Relaxed structures: P6/mmm VB2(10-11) on Im-3m W(111)

6 cells of VB2(10-11) on 4 of W(111), with [10-1-2] along [1-21]; the film is strained by −0.2% and −2.5% in the plane and +0.7% along its normal. The learned potential PET-MAD placed the film on the substrate, for up to three pairs of terminations. DFT then relaxed up to 6 Å on each side of the interface, with the rest of the substrate held and the rest of the film rigid, and the same atoms of each slab alone.

The interface (72 B, 36 V and 52 W atoms), relaxed in r2SCAN+rVV10:
160
Lattice="0 7.7376 0 -8.9346 0 0 0 0 35.84" pbc="T T F"
W -6.696 3.865 6.623
W -2.229 3.865 6.623
W -8.93 7.734 6.623
W -4.463 7.734 6.623
W -6.694 1.286 7.354
W -2.227 1.286 7.354
W -8.928 5.154 7.354
W -4.461 5.154 7.354
W -8.93 2.573 8.141
W -4.463 2.573 8.141
W -6.697 6.442 8.141
W -2.229 6.442 8.141
W -6.697 3.867 9.111
W -2.23 3.867 9.111
W -8.931 7.735 9.111
W -4.463 7.735 9.111
W -6.698 1.288 10.027
W -2.231 1.288 10.027
W -8.932 5.157 10.027
W -4.464 5.157 10.027
W -8.933 2.579 10.937
W -4.465 2.579 10.937
W -6.699 6.447 10.937
W -2.232 6.447 10.937
W -4.467 0 11.86
W 0 0 11.86
W -6.701 3.869 11.86
W -2.234 3.869 11.86
W -6.693 1.294 12.781
W -2.24 1.294 12.781
W -4.467 5.161 12.796
W 0.001 5.157 12.768
W 0 2.582 13.642
W -4.467 2.582 13.705
W -6.693 6.45 13.671
W -2.241 6.45 13.67
W 0 -0.001 14.54
W -4.467 0.014 14.582
W -6.684 3.87 14.579
W -2.25 3.87 14.579
W -6.674 1.298 15.512
W -2.26 1.298 15.512
W -4.467 5.138 15.534
W 0 5.175 15.472
W 0 2.498 16.34
W -6.734 6.464 16.434
W -2.201 6.464 16.434
W -4.467 2.606 16.614
W 0 0.03 17.166
W -6.973 3.945 17.179
W -1.962 3.945 17.179
W -4.467 7.665 17.159
B -0.001 3.361 18.522
B -7.408 7.148 18.68
B -1.528 7.148 18.68
B -5.847 3.231 18.829
B -3.09 3.231 18.829
V -7.414 1.656 19.112
V -1.522 1.656 19.112
V -0.001 5.523 19.132
B -4.468 7.097 19.133
V -5.923 5.533 19.22
V -3.013 5.533 19.219
V -4.468 1.65 19.329
B -5.97 0.017 19.373
B -2.966 0.017 19.373
B -7.437 3.854 19.375
B -1.499 3.854 19.375
B -0.001 7.715 19.384
B -4.468 3.876 19.509
B -0.001 1.099 20.693
B -7.45 4.953 20.724
B -1.486 4.953 20.724
B -5.972 1.086 20.778
B -2.964 1.086 20.778
B -4.468 4.961 20.828
V -5.961 3.295 21.122
V -2.975 3.295 21.122
V -0.001 3.282 21.054
V -7.457 7.158 21.09
V -1.479 7.158 21.09
V -4.468 7.162 21.188
B -7.458 1.639 21.405
B -1.478 1.639 21.405
B -5.973 5.51 21.438
B -2.964 5.51 21.438
B -0.001 5.501 21.398
B -4.468 1.635 21.459
B -7.453 2.744 22.723
B -1.483 2.744 22.723
B -5.966 6.609 22.747
B -2.97 6.609 22.747
B -0.001 6.616 22.713
B -4.468 2.74 22.751
V -5.966 1.075 23.087
V -2.971 1.075 23.087
V -0.001 1.083 23.076
V -7.455 4.947 23.078
V -4.468 4.945 23.098
V -1.481 4.947 23.078
B -5.957 3.29 23.398
B -2.979 3.29 23.398
B -0.001 3.29 23.398
B -7.446 7.158 23.398
B -4.468 7.158 23.398
B -1.49 7.158 23.398
B -7.446 0.517 24.714
B -4.468 0.517 24.714
B -1.49 0.517 24.714
B -5.957 4.386 24.714
B -2.979 4.386 24.714
B -0.001 4.386 24.714
V -7.446 2.725 25.043
V -4.468 2.725 25.043
V -1.49 2.725 25.043
V -5.957 6.594 25.043
V -2.979 6.594 25.043
V -0.001 6.594 25.043
B -5.958 1.058 25.364
B -2.979 1.058 25.364
B -0.001 1.058 25.364
B -7.447 4.927 25.364
B -4.468 4.927 25.364
B -1.49 4.927 25.364
B -5.957 2.15 26.683
B -2.979 2.15 26.683
B -0.001 2.15 26.683
B -7.446 6.019 26.683
B -4.468 6.019 26.683
B -1.49 6.019 26.683
V -7.446 0.491 26.971
V -4.467 0.491 26.971
V -1.489 0.491 26.971
V -5.956 4.36 26.971
V -2.978 4.36 26.971
V 0 4.36 26.971
B -7.446 2.706 27.348
B -4.468 2.706 27.348
B -1.49 2.706 27.348
B -5.957 6.575 27.348
B -2.979 6.575 27.348
B 0 6.575 27.348
V -5.957 2.07 28.852
V -2.979 2.07 28.852
V -0.001 2.07 28.852
B -7.447 3.73 28.861
B -4.468 3.73 28.861
B -1.49 3.73 28.861
V -7.446 5.939 28.852
V -4.468 5.939 28.852
V -1.49 5.939 28.852
B -5.957 7.599 28.861
B -2.979 7.599 28.861
B -0.001 7.599 28.861
B -7.445 0.483 29.29
B -4.467 0.483 29.29
B -1.489 0.483 29.29
B -5.956 4.351 29.29
B -2.978 4.351 29.29
B 0 4.351 29.29

The strained slab of P6/mmm VB2(10-11) alone (72 B and 36 V atoms), relaxed in r2SCAN+rVV10:
108
Lattice="0 7.7376 0 -8.9346 0 0 0 0 24" pbc="T T F"
B -5.958 3.309 6.776
B -2.98 3.309 6.776
B -0.002 3.309 6.776
B -7.447 7.177 6.776
B -4.469 7.177 6.776
B -1.491 7.177 6.776
B -5.958 0.058 7.157
B -2.98 0.059 7.156
B -0.002 0.059 7.156
V -7.447 1.709 7.195
V -4.469 1.709 7.195
V -1.491 1.709 7.195
B -7.447 3.927 7.156
B -4.469 3.927 7.157
B -1.491 3.927 7.156
V -5.958 5.578 7.195
V -2.98 5.578 7.195
V -0.002 5.578 7.195
B -5.958 1.076 8.691
B -2.98 1.076 8.691
B -0.002 1.076 8.691
B -7.447 4.945 8.691
B -4.469 4.945 8.691
B -1.491 4.945 8.691
V -5.958 3.297 9.069
V -2.98 3.297 9.069
V -0.002 3.297 9.069
V -7.447 7.166 9.069
V -4.469 7.166 9.069
V -1.491 7.166 9.069
B -7.447 1.643 9.369
B -4.469 1.643 9.369
B -1.491 1.643 9.369
B -5.958 5.512 9.369
B -2.98 5.512 9.369
B -0.002 5.512 9.369
B -7.447 2.746 10.678
B -4.469 2.746 10.678
B -1.491 2.746 10.678
B -5.958 6.615 10.678
B -2.98 6.615 10.678
B -0.002 6.615 10.678
V -5.958 1.085 11.025
V -2.98 1.085 11.025
V -0.002 1.085 11.025
V -7.447 4.954 11.025
V -4.469 4.954 11.025
V -1.491 4.954 11.025
B -5.958 3.297 11.337
B -2.98 3.297 11.337
B -0.002 3.297 11.337
B -7.447 7.166 11.337
B -4.469 7.166 11.337
B -1.491 7.166 11.337
B -7.447 0.524 12.653
B -4.469 0.524 12.653
B -1.491 0.524 12.653
B -5.958 4.393 12.653
B -2.98 4.393 12.653
B -0.002 4.393 12.653
V -7.447 2.732 12.982
V -4.469 2.732 12.982
V -1.491 2.732 12.982
V -5.958 6.601 12.982
V -2.98 6.601 12.982
V -0.002 6.601 12.982
B -5.959 1.065 13.304
B -2.98 1.065 13.304
B -0.002 1.065 13.304
B -7.448 4.934 13.304
B -4.47 4.934 13.304
B -1.491 4.934 13.304
B -5.958 2.158 14.623
B -2.98 2.158 14.623
B -0.002 2.158 14.623
B -7.447 6.026 14.623
B -4.469 6.026 14.623
B -1.491 6.026 14.623
V -7.447 0.498 14.911
V -4.468 0.498 14.911
V -1.49 0.498 14.911
V -5.957 4.367 14.911
V -2.979 4.367 14.911
V -0.001 4.367 14.911
B -7.447 2.714 15.287
B -4.469 2.714 15.287
B -1.49 2.714 15.287
B -5.958 6.582 15.287
B -2.98 6.582 15.287
B -0.001 6.582 15.287
V -5.958 2.077 16.791
V -2.98 2.077 16.791
V -0.002 2.077 16.791
B -7.447 3.737 16.8
B -4.469 3.737 16.8
B -1.491 3.737 16.8
V -7.447 5.946 16.791
V -4.469 5.946 16.791
V -1.491 5.946 16.791
B -5.958 7.606 16.8
B -2.98 7.606 16.8
B -0.002 7.606 16.8
B -7.446 0.49 17.23
B -4.468 0.49 17.23
B -1.49 0.49 17.23
B -5.957 4.359 17.23
B -2.979 4.359 17.23
B -0.001 4.359 17.23
